Relaxed structures: I-42d AgGaSe2(110) on I-42d MgGeP2(110)

1 cell of AgGaSe2(110) on 1 of MgGeP2(110), with [1-11] along [1-11]; the film is strained by −3.4% and −3.9% in the plane and +3.8% along its normal. The learned potential PET-MAD placed the film on the substrate, for up to three pairs of terminations. DFT then relaxed up to 6 Å on each side of the interface, with the rest of the substrate held and the rest of the film rigid, and the same atoms of each slab alone.

The interface (11 Ag, 11 Ga, 9 Ge, 9 Mg, 18 P and 22 Se atoms), relaxed in r2SCAN+rVV10:
80
Lattice="6.6733 0 0 -1.7261 6.4462 0 0 0 56" pbc="T T F"
P 4.838 3.839 7.33
P 2.571 0.843 7.702
Mg -1.486 6.226 8.007
Ge 2.943 3.086 8.133
Mg 5.795 3.228 9.64
P 1.49 4.101 9.586
Ge 1.638 6.43 9.718
P 5.569 0.72 9.903
P 2.239 0.699 11.646
Mg 2.468 3.22 11.789
Ge -1.702 6.443 11.8
P 4.855 4.115 11.872
P 5.698 0.903 13.692
Mg 3.337 0 13.814
Ge -0.863 3.223 13.814
P 1.349 3.932 13.937
P 4.686 3.932 15.723
Mg 0 0 15.846
Ge 2.474 3.223 15.846
P 2.361 0.903 15.968
P 1.498 4.126 17.755
Ge 3.337 0 17.877
Mg -0.863 3.223 17.877
P 5.549 0.709 18
P 2.213 0.709 19.79
Ge 6.67 0.003 19.915
Mg 2.463 3.227 19.917
P 4.825 4.129 20.021
P 5.698 0.909 21.832
Ge 5.786 3.229 21.938
Mg 1.62 6.439 21.938
P 1.326 3.936 22.077
P 4.68 3.964 23.84
Ge 2.521 3.158 23.902
Mg 0.034 0.022 23.982
P 2.393 0.874 24.1
Ag 5.761 3.239 25.853
Ga 3.372 0.016 26.005
Se 1.596 4.045 25.967
Se 5.691 0.638 26.291
Se 2.404 0.65 28.121
Ag 2.597 3.258 28.251
Ga -1.567 6.343 28.298
Se 5.093 3.963 28.375
Se 5.857 0.735 30.32
Ag 1.649 6.382 30.436
Ga -0.713 3.114 30.454
Se 1.567 3.792 30.612
Se 4.908 3.807 32.502
Ag -1.621 6.389 32.649
Ga 2.636 3.119 32.651
Se 2.563 0.746 32.801
Se 1.694 3.969 34.696
Ag -0.766 3.161 34.847
Ga 1.775 6.34 34.848
Se 5.774 0.58 34.994
Se 2.435 0.584 36.894
Ag 2.579 3.166 37.04
Ga -1.563 6.342 37.042
Se 5.037 3.97 37.193
Se 5.894 0.746 39.087
Ga -0.698 3.117 39.239
Ag 1.708 6.384 39.239
Se 1.574 3.804 39.386
Se 4.908 3.807 41.285
Ga 2.636 3.119 41.434
Ag -1.621 6.389 41.432
Se 2.563 0.746 41.584
Ag -0.645 3.177 43.539
Se 1.823 3.949 43.57
Ga 1.813 6.335 43.597
Se 5.802 0.583 43.774
Se 2.399 0.708 45.547
Ga -1.531 6.252 45.806
Se 4.982 3.86 45.864
Ag 2.4 3.271 46.27
Ag 1.986 6.009 47.421
Ga -0.194 2.929 47.454
Se 6.081 0.638 47.901
Se 1.503 3.85 48.675

The strained slab of I-42d AgGaSe2(110) alone (11 Ag, 11 Ga and 22 Se atoms), relaxed in r2SCAN+rVV10:
44
Lattice="6.6733 0 0 -1.7261 6.4462 0 0 0 38.4" pbc="T T F"
Se 1.596 4.052 7.562
Se 5.907 0.446 8.325
Ag -0.326 2.992 8.84
Ga 2.064 5.924 8.787
Ag 2.419 3.344 9.939
Se 2.507 0.699 10.371
Ga -1.491 6.361 10.429
Se 4.894 3.992 10.689
Se 5.881 0.726 12.458
Ga -0.707 3.093 12.65
Se 1.607 3.686 12.668
Ag 1.704 6.269 12.696
Se 4.894 3.817 14.659
Ga 2.622 3.129 14.807
Ag -1.635 6.399 14.805
Se 2.549 0.756 14.958
Se 1.68 3.978 16.853
Ag -0.78 3.171 17.004
Ga 1.761 6.35 17.005
Se 5.76 0.59 17.151
Se 2.42 0.594 19.05
Ag 2.565 3.175 19.197
Ga -1.578 6.352 19.199
Se 5.022 3.979 19.35
Se 5.879 0.755 21.244
Ga -0.713 3.127 21.396
Ag 1.694 6.394 21.396
Se 1.56 3.813 21.542
Se 4.894 3.817 23.442
Ga 2.622 3.129 23.591
Ag -1.635 6.399 23.588
Se 2.549 0.756 23.741
Ag -0.66 3.187 25.696
Se 1.809 3.959 25.727
Ga 1.799 6.345 25.754
Se 5.787 0.593 25.93
Se 2.385 0.718 27.704
Se 4.968 3.87 28.02
Ga -1.546 6.262 27.963
Ag 2.386 3.281 28.427
Ga -0.208 2.939 29.611
Ag 1.972 6.019 29.578
Se 6.067 0.648 30.058
Se 1.488 3.86 30.832
